Relaxed point defects in Sr2RhO3 (Immm)

Each is one defect in a periodic cell, named by the atoms that it adds and removes. Nearby atoms may have rearranged, and its site needn't be the most stable one. Unless it was free, the lattice is the bulk crystal's, which may come from another functional.

One interstitial As atom (AsO36Rh12Sr24, net moment 9 μB), relaxed in r2SCAN with the lattice free:
73
Lattice="-5.4002 -1.9085 6.51 -5.4331 2.0596 -6.494 0.2407 -19.6409 13.0623" pbc="T T T"
O -7.229 0.108 -2.079
O -3.629 0.058 -2.086
Sr -5.439 -1.869 -1.921
Rh -3.631 -3.852 -0.009
Rh -7.293 -3.783 -0.021
O -3.632 -1.903 0.003
O -7.228 -1.83 0.003
Rh -3.61 0.04 0.005
Rh -7.215 0.083 0.021
Sr -5.435 -5.555 1.888
Sr -5.425 -1.863 1.921
Sr -1.813 -1.922 1.925
Sr -9.031 -1.828 1.943
Sr -5.006 -9.969 2.119
O -3.587 -7.729 2.097
O -7.264 -3.788 2.083
O -3.621 -3.838 2.098
O -7.056 -7.88 2.179
Sr -3.789 -7.209 4.389
O -9.044 -5.757 4.401
O -1.821 -5.792 4.382
O -5.566 -5.641 4.382
O -5.401 -1.884 4.419
O -5.181 -13.7 4.495
O -4.743 -9.906 4.592
Sr -7.333 -7.636 4.642
Sr -7.255 -3.772 4.587
Sr -3.618 -3.743 4.594
Sr -6.973 -11.758 4.703
Rh -2.998 -9.393 5.621
O -5.569 -7.74 6.411
Rh -8.903 -9.711 6.546
O -1.8 -7.828 6.541
O -9.084 -7.736 6.489
Rh -5.465 -5.764 6.503
O -5.413 -3.826 6.535
Rh -5.185 -17.567 6.58
O -5.159 -15.63 6.567
Rh -5.173 -13.691 6.594
O -8.767 -11.684 6.617
Rh -5.285 -9.709 6.596
O -1.398 -11.821 6.713
O -5.188 -11.713 6.655
As -1.209 -10.046 6.915
Sr -7.214 -7.711 8.392
Sr -3.652 -7.701 8.393
Sr -6.952 -15.661 8.489
Sr -3.35 -15.7 8.51
Sr -3.394 -11.899 8.511
Sr -6.993 -11.738 8.472
O -5.425 -9.637 8.624
O -5.398 -5.822 8.578
O -5.172 -17.584 8.666
O -1.511 -13.788 8.724
O -8.755 -13.733 8.69
O -5.15 -13.734 8.665
O -6.837 -11.856 10.83
O -3.337 -11.819 10.947
O -6.897 -15.703 11.019
O -3.323 -15.688 10.992
Sr -1.554 -17.669 11.148
Sr -5.115 -13.765 11.134
Sr -5.458 -9.726 11.092
Sr -8.766 -17.595 11.164
Sr -5.156 -17.624 11.152
Sr -8.684 -13.99 11.153
O -6.977 -17.653 13.094
O -3.343 -17.661 13.065
Rh -6.889 -15.73 13.146
Rh -3.339 -15.718 13.079
Sr -5.146 -17.692 15.002
O -6.964 -19.574 15.172
O -3.353 -19.613 15.169
